Relaxed structures from a DFT study of a Ga vacancy near the interface of Al2O3 on GaN(0001)

They can include metastable forms and reference structures, such as a clean host or a free molecule. Learned potentials proposed many of the starting structures, and made any amorphous part.

A periodic cell (Al104Ga149H8N150O158, charge +4, net moment 1 μB), relaxed in HSE06:
569
Lattice="11.037 11.47 0 -11.92 11.47 0 -0.3313 -0.3754 23.6772" pbc="T T T"
N -3.613 5.5 0.046
N 0.805 10.095 0.041
N 2.105 15.465 0.047
N 0.364 21.578 0.02
N 2.499 3.983 0.076
N -0.532 4.788 0.119
N 4.426 6.177 0.061
N -3.184 13.934 0.109
N 8.296 13.924 0.12
N -0.968 16.23 0.103
N -1.858 19.348 0.134
N 0.321 1.693 0.181
N -4.503 8.557 0.153
N -7.554 9.367 0.192
N 3.923 9.37 0.202
N -5.377 11.64 0.233
N -0.108 13.17 0.192
N 4.319 17.735 0.175
N 1.647 7.07 0.255
N -1.434 7.837 0.283
N -2.303 10.889 0.259
N 9.158 10.888 0.273
N 6.11 11.601 0.25
N 1.261 18.53 0.252
N 6.945 8.339 0.41
Ga -8.922 10.615 0.736
Ga -6.811 12.88 0.678
Ga 4.726 12.959 0.681
Ga -9.785 13.643 0.697
Ga 1.728 13.67 0.696
Ga 6.919 15.216 0.681
Ga 3.888 15.939 0.745
Ga -1.013 3.019 0.772
Ga 1.202 5.243 0.795
Ga -1.905 6.01 0.801
Ga -4.913 6.752 0.775
Ga 3.413 7.62 0.813
Ga 0.317 8.377 0.835
Ga -5.798 9.811 0.836
Ga 2.541 10.647 0.75
Ga -0.5 11.344 0.794
Ga -1.432 14.47 0.794
Ga -4.689 14.847 0.785
Ga -7.655 15.877 0.757
Ga 0.852 16.699 0.779
Ga 3.064 19.046 0.818
Ga -0.053 19.862 0.772
Ga -0.939 22.825 0.784
Ga -2.788 9.079 0.877
Ga 5.626 9.854 0.918
Ga -3.605 12.136 0.85
Ga 7.864 12.209 0.856
Ga -1.94 17.639 0.869
Ga -3.085 20.594 0.911
N -4.91 18.622 1.071
N -5.081 18.544 2.332
N -4.536 15.226 2.644
N 2.116 2.202 2.666
N -0.972 2.986 2.722
N 4.304 4.492 2.705
N 1.23 5.277 2.74
N -4.944 6.8 2.733
N 3.424 7.603 2.745
N -8.93 10.629 2.699
N 2.537 10.639 2.712
N -0.528 11.39 2.733
N -6.734 12.923 2.662
N 4.74 12.94 2.667
N 1.671 13.686 2.667
N -1.419 14.456 2.724
N 6.957 15.214 2.68
N 3.866 15.976 2.708
N 0.793 16.741 2.72
N -2.262 17.52 2.719
N -0.086 19.812 2.722
N -0.948 22.865 2.725
N -1.864 6.031 2.752
N 0.341 8.355 2.767
N -2.756 9.109 2.799
N 8.78 9.143 2.806
N -5.825 9.866 2.766
N 5.62 9.926 2.814
N -3.634 12.18 2.767
N 7.851 12.18 2.781
N 3.002 19.044 2.752
Ga 5.2 14.714 3.34
Ga -4.03 16.983 3.262
Ga 0.351 1.713 3.366
Ga 2.497 3.956 3.373
Ga -0.55 4.763 3.395
Ga -3.637 5.513 3.368
Ga 4.473 6.217 3.432
Ga 1.611 7.064 3.405
Ga -1.436 7.816 3.399
Ga -4.518 8.575 3.411
Ga 6.998 8.765 3.421
Ga -7.603 9.362 3.376
Ga 3.848 9.401 3.416
Ga 0.788 10.132 3.411
Ga -2.294 10.888 3.405
Ga 9.212 10.953 3.416
Ga -5.412 11.653 3.377
Ga 6.066 11.733 3.401
Ga -8.494 12.402 3.353
Ga 2.992 12.428 3.352
Ga -0.073 13.17 3.365
Ga -3.166 13.944 3.389
Ga 8.287 13.981 3.381
Ga -6.308 14.678 3.364
Ga 2.122 15.455 3.364
Ga -0.935 16.21 3.402
Ga 4.327 17.755 3.362
Ga 1.244 18.528 3.379
Ga -1.822 19.327 3.429
Ga 0.365 21.595 3.393
N -4.09 17.026 5.196
N 0.349 1.704 5.317
N -2.738 2.483 5.333
N 2.539 3.994 5.315
N -0.535 4.76 5.342
N -3.629 5.526 5.316
N 4.756 6.305 5.286
N 1.664 7.052 5.34
N -1.418 7.818 5.342
N -4.51 8.597 5.347
N 6.968 8.611 5.319
N -7.612 9.366 5.321
N 3.862 9.371 5.342
N 0.782 10.117 5.346
N -2.296 10.895 5.342
N 9.187 10.903 5.35
N -5.401 11.663 5.314
N 6.079 11.675 5.334
N -8.497 12.416 5.301
N 2.983 12.419 5.306
N -0.094 13.174 5.313
N -3.185 13.96 5.314
N -6.28 14.706 5.288
N 5.201 14.707 5.297
N 2.097 15.466 5.316
N -0.982 16.234 5.328
N 4.318 17.769 5.312
N 1.221 18.524 5.323
N -1.853 19.296 5.343
N 0.342 21.584 5.332
Ga 4.306 4.489 5.947
Ga 6.535 6.823 5.925
Ga -4.516 15.232 5.925
Ga 3.876 15.982 5.936
Ga -2.312 17.51 5.944
Ga -0.078 -0.071 6.004
Ga 2.1 2.203 5.987
Ga -0.971 2.974 5.992
Ga -4.074 3.752 5.965
Ga 1.215 5.269 6.002
Ga -1.872 6.033 5.978
Ga -4.947 6.803 5.958
Ga -8.043 7.574 5.953
Ga 3.409 7.6 5.98
Ga 0.334 8.336 6
Ga -2.736 9.101 5.984
Ga 8.756 9.12 5.985
Ga -5.843 9.872 5.963
Ga 5.626 9.903 5.978
Ga -8.933 10.633 5.978
Ga 2.532 10.652 5.993
Ga -0.533 11.395 5.998
Ga -3.633 12.157 5.967
Ga 7.849 12.175 5.987
Ga -6.736 12.913 5.958
Ga 4.742 12.941 5.968
Ga 1.664 13.686 5.981
Ga -1.407 14.442 5.977
Ga 0.791 16.747 5.988
Ga -0.078 19.804 5.996
N 2.095 2.207 7.938
N -0.96 2.957 7.947
N -4.07 3.747 7.912
N 4.309 4.521 7.865
N -1.873 6.027 7.924
N -4.938 6.821 7.898
N 6.532 6.827 7.853
N -8.055 7.58 7.898
N 3.422 7.58 7.904
N 0.345 8.319 7.944
N -2.714 9.101 7.926
N 8.758 9.105 7.917
N -5.847 9.888 7.902
N 5.628 9.895 7.911
N -8.949 10.635 7.919
N 2.529 10.635 7.93
N -0.519 11.38 7.944
N 7.846 12.149 7.931
N -3.626 12.153 7.906
N -6.748 12.929 7.892
N 4.733 12.93 7.906
N 1.654 13.679 7.937
N -1.404 14.434 7.921
N -4.512 15.23 7.86
N 3.871 15.988 7.877
N 0.773 16.741 7.947
N -2.325 17.5 7.882
N -0.09 19.79 7.937
N 1.215 5.266 7.961
N -11.993 11.381 7.95
Ga -6.71 6.309 8.494
Ga 4.764 6.308 8.487
Ga -4.501 8.622 8.521
Ga 6.972 8.631 8.512
Ga -7.616 9.371 8.54
Ga -5.406 11.676 8.549
Ga -3.186 13.938 8.52
Ga -6.285 14.711 8.495
Ga 5.19 14.712 8.524
Ga 2.128 15.462 8.544
Ga -4.087 17.01 8.532
Ga 0.346 1.675 8.643
Ga -2.744 2.466 8.554
Ga 2.562 3.983 8.552
Ga -0.579 4.754 8.591
Ga -3.639 5.535 8.569
Ga 1.667 7.06 8.587
Ga -1.418 7.795 8.595
Ga 3.859 9.373 8.552
Ga -10.687 10.091 8.622
Ga 0.784 10.09 8.623
Ga -2.286 10.888 8.583
Ga 9.196 10.897 8.586
Ga 6.065 11.689 8.584
Ga -8.502 12.404 8.589
Ga 2.983 12.407 8.586
Ga -0.099 13.145 8.616
Ga -1.015 16.228 8.558
Ga 1.239 18.53 8.582
Ga -1.854 19.27 8.562
N -6.696 6.328 10.414
N 4.776 6.321 10.402
N -4.487 8.673 10.449
N 6.982 8.675 10.438
N -3.182 13.944 10.449
N -6.289 14.729 10.414
N -2.742 2.463 10.486
N 2.596 3.978 10.505
N -3.669 5.536 10.53
N -1.411 7.76 10.546
N -7.626 9.384 10.475
N 3.85 9.371 10.485
N -2.263 10.896 10.529
N 9.218 10.898 10.528
N -5.422 11.723 10.487
N 6.03 11.731 10.537
N -8.526 12.396 10.54
N 2.96 12.39 10.535
N 5.182 14.723 10.454
N 2.154 15.456 10.504
N -1.047 16.223 10.528
N -4.119 17.012 10.479
N -1.851 19.236 10.507
N 0.343 1.635 10.636
N -0.604 4.746 10.562
N 1.692 7.031 10.561
N -10.678 10.019 10.582
N 0.798 10.023 10.582
N -0.108 13.112 10.602
N 1.259 18.494 10.566
Ga 1.22 5.218 11.014
Ga 6.504 6.875 11.045
Ga -4.531 15.198 11.032
Ga 0.773 16.685 11.018
Ga -4.09 3.723 11.064
Ga 4.374 4.555 11.063
Ga -4.967 6.88 11.077
Ga -7.983 7.598 11.086
Ga 3.482 7.583 11.087
Ga -2.705 9.119 11.1
Ga 8.774 9.119 11.065
Ga -5.844 9.93 11.053
Ga 5.622 9.927 11.079
Ga -6.766 12.985 11.141
Ga 1.674 13.677 11.144
Ga -1.45 14.409 11.12
Ga 3.935 16.039 11.076
Ga 2.121 2.215 11.211
Ga -1.008 2.931 11.155
Ga -8.942 10.612 11.22
Ga 2.535 10.609 11.212
Ga -3.637 12.161 11.156
Ga 7.838 12.153 11.182
Ga 4.677 13.006 11.205
Ga -2.391 17.503 11.197
Ga -0.102 19.703 11.242
Ga -1.947 6.026 11.276
Ga 0.335 8.241 11.261
Ga -11.986 11.268 11.312
Ga -0.512 11.278 11.3
H 7.892 12.113 12.722
H -3.581 12.179 12.698
O 1.104 5.037 12.846
O -4.884 7.407 12.839
O 6.556 7.388 12.809
O -7.57 7.54 12.883
O 3.859 7.477 12.892
O -2.387 8.98 12.931
O -6.133 10.027 12.866
O 5.302 9.977 12.892
O -7.09 13.354 12.918
O -4.591 14.844 12.852
O 6.867 14.817 12.886
O -7.161 16.223 12.911
O 4.352 16.271 12.918
O 0.598 16.45 12.855
O -2.854 20.448 12.896
O 1.827 2.468 13.049
O 4.245 13.481 12.995
O 1.424 13.845 12.985
O -2.923 17.63 13.039
O -1.09 3.003 13.089
O -2.441 6.147 13.138
O -0.24 10.732 13.103
O -8.933 10.804 13.11
O 2.561 10.825 13.09
O -1.502 14.451 13.07
O -0.227 19.291 13.137
O -0.682 22.143 13.114
O 0.239 7.865 13.172
Al -3.813 19.174 13.607
Al -3.322 7.687 13.66
Al -6.321 14.743 13.713
Al 0.146 14.929 13.733
Al 0.497 3.597 13.793
Al -6.162 8.423 13.804
Al 5.264 8.359 13.792
Al 5.184 14.81 13.769
Al -2.757 2.883 13.909
Al 4.013 6.039 13.916
Al 0.837 6.383 13.946
Al -7.306 10.928 13.922
Al -3.184 14.348 13.857
Al 3.63 17.573 13.898
Al 0.405 17.832 13.937
Al 4.143 10.865 13.983
Al -1.347 20.649 14.041
Al -0.892 9.221 14.075
Al 1.144 11.152 14.305
Al -10.348 11.04 14.363
Al 2.561 13.818 14.381
Al -9.128 13.825 14.541
Al -2.572 17.192 14.728
O 2.017 17.65 14.714
O -0.287 5.234 14.834
O 2.423 6.189 14.791
O 6.942 8.61 14.832
O -3.243 12.807 14.767
O 8.227 12.776 14.774
Al -2.141 5.742 14.912
O -4.481 8.63 14.854
O -0.768 16.839 14.914
O 5.103 6.812 15.043
O 4.239 9.378 14.994
O -7.185 9.462 14.969
O 5.117 11.921 15.01
O -6.377 11.964 15.005
O -7.831 15.014 14.963
O 3.732 15.062 15.005
O -2.31 19.071 15.017
O -6.395 6.89 15.08
O -1.807 7.627 15.113
O -2.934 15.518 15.126
O 0.423 0.705 15.217
O -2.492 4.02 15.19
O 0.739 9.646 15.243
O 9.415 10.191 15.239
O -1.996 10.278 15.242
O -8.873 12.177 15.224
O 2.661 12.185 15.191
O 0.022 12.27 15.204
O 6.247 14.431 15.238
O -5.249 14.456 15.192
O 1.009 14.597 15.278
O 0.196 20.977 15.285
O 1.312 3.102 15.376
Al 9.701 11.919 15.389
Al -1.727 12.01 15.379
Al -4.882 12.648 15.574
Al 6.588 12.641 15.615
O -3.947 5.942 15.663
O -4.299 17.446 15.686
Al -3.479 9.646 15.936
Al 7.882 9.67 15.912
Al -4.951 7.337 16.122
Al 6.492 7.303 16.099
Al -4.427 15.709 16.225
Al -4.003 4.22 16.3
Al 2.094 17.998 16.444
Al 2.392 6.459 16.542
O -4.225 11.089 16.538
Al -7.401 12.3 16.481
Al 4.07 12.298 16.505
Al 0.592 1.918 16.64
Al -0.192 5.001 16.633
O 7.235 11.101 16.58
Al 0.252 13.556 16.607
Al 4.054 9.121 16.678
Al -7.35 9.191 16.655
Al -7.606 15.401 16.668
Al 3.893 15.414 16.729
Al -0.572 16.753 16.695
O -8.777 8.217 16.842
O -1.542 13.074 16.785
O 0.371 18.23 16.78
Al -2.385 19.18 16.797
O -1.161 1.378 16.868
O 2.558 8.191 16.888
Al 0.996 9.158 16.904
Al 0.483 20.267 16.913
O -1.758 5.812 16.974
O 0.749 6.377 16.99
Al -1.83 7.602 17.024
O -3.467 8.291 17.085
O 7.924 8.308 17.071
O -5.753 12.932 17.191
O 5.692 12.884 17.233
O -8.114 13.817 17.257
O 3.364 13.821 17.297
O -6.016 15.993 17.254
O -2.095 17.517 17.286
O 3.26 5.193 17.436
O 5.315 8.004 17.358
O -6.093 8.09 17.358
O -0.671 8.89 17.45
O 5.476 15.977 17.366
O 2.766 16.679 17.403
O -0.061 3.492 17.529
O 3.99 10.723 17.468
O -7.458 10.772 17.477
O -0.287 15.222 17.502
O -1.24 20.204 17.611
O -3.365 15.344 17.726
O -2.972 3.794 17.787
Al -1.922 2.421 18.04
Al -4.792 11.815 18.046
Al -2.418 13.918 18.004
Al 6.683 11.806 18.114
O -10.402 12.806 18.128
O 1.022 12.959 18.185
O -9.951 9.75 18.447
O 1.587 9.887 18.497
Al -2.418 5.345 18.698
O -3.428 12.632 18.717
O 8.042 12.619 18.774
Al -2.821 16.81 18.751
Al -8.804 13.685 18.857
O -1.758 7.221 19.009
Al 2.897 13.802 18.999
Al -6.106 16.082 19.016
Al -6.38 7.686 19.056
Al 5.08 7.656 19.072
Al -1.187 9.302 19.122
Al -10.435 11.331 19.179
Al 1.095 11.485 19.217
Al 5.464 16.107 19.182
O 2.09 3.633 19.329
O 5.894 10.744 19.3
O -5.55 10.801 19.263
O -0.621 11.039 19.298
Al -0.086 14.904 19.338
Al -1.72 20.661 19.305
O -1.117 22.41 19.331
Al 0.263 3.447 19.405
Al 2.908 5.268 19.358
O -6.815 6.017 19.404
O -7.701 8.819 19.447
O -2.77 10.131 19.398
Al 4.07 10.637 19.358
Al -7.365 10.653 19.362
O 1.738 15.154 19.425
Al 2.514 16.797 19.37
O -0.926 2.147 19.528
O -0.788 4.94 19.478
O 4.659 5.99 19.482
O 1.694 6.627 19.489
O 3.764 8.784 19.468
O 8.623 10.093 19.52
O -1.404 13.713 19.459
O 1.233 18.093 19.452
O -8.536 12.044 19.603
O 2.953 12.072 19.598
O -1.229 16.417 19.592
O -4.466 16.661 19.556
O -3.94 5.204 19.709
Al 1.948 8.436 19.658
Al 9.394 11.924 19.702
Al -2.056 11.977 19.661
O 4.392 14.746 19.68
O -7.114 14.779 19.658
Al 1.543 19.906 19.667
Al -0.184 6.654 19.805
O -2.316 18.749 19.79
O -4.963 8.097 19.949
Al -4.35 9.686 19.869
O 6.498 8.008 20.01
Al 7.054 9.635 19.988
Al -0.559 18.116 19.992
O 0.136 8.505 20.082
O -0.246 19.958 20.163
O -10.332 11.154 21.114
O 1.145 11.194 21.147
O 0.524 3.602 21.32
O 3.049 5.063 21.263
O -7.471 10.633 21.336
O 3.979 10.618 21.335
O -5.191 13.599 21.334
O 0.097 14.997 21.315
Al -4.359 16.519 21.298
O 2.614 16.623 21.31
O -2.6 12.122 21.404
O 8.833 12.066 21.437
O 6.284 13.529 21.363
O -9.384 8.633 21.497
O 2.051 8.64 21.49
O 2.993 13.744 21.55
Al -6.715 14.403 21.465
O 5.371 16.237 21.548
O -2.525 3.846 21.593
O -0.678 6.316 21.558
O -4.226 9.761 21.642
Al -8.756 11.906 21.634
O -8.498 13.74 21.565
Al 4.814 14.412 21.559
O -3.022 15.366 21.623
Al -3.874 5.128 21.651
O -3.444 6.914 21.73
O -1.428 9.261 21.742
Al 2.731 11.927 21.679
O -6.056 16.225 21.705
O -0.965 17.725 21.722
O -1.885 20.732 21.707
O -6.62 7.637 21.758
O 4.844 7.609 21.848
Al 0.489 9.592 21.762
O 7.23 9.569 21.791
Al 1.814 15.101 21.81
Al -2.307 18.923 21.823
Al 0.068 21.035 21.753
Al 2.219 3.601 21.856
Al -0.881 4.519 21.905
Al 4.465 5.861 21.893
Al -4.829 8.064 21.887
Al -3.588 13.588 21.89
Al 7.896 13.593 21.908
Al -1.282 15.957 21.858
O -3.979 18.134 21.927
Al 6.622 7.888 21.964
Al -7.771 9.006 22.01
Al 3.672 9.006 22.012
Al 4.051 17.366 21.991
Al -1.837 7.52 22.131
Al 8.762 10.431 22.124
Al -2.694 10.472 22.11
H -0.035 1.305 22.839
H -0.454 12.784 22.85
H 1.305 6.726 22.914
H -5.682 11.216 22.89
H 5.789 11.196 22.908
H 0.929 18.168 22.911
N -8.849 11.971 23.638
N 2.662 11.984 23.658
N -6.693 14.303 23.669
N 4.832 14.328 23.661
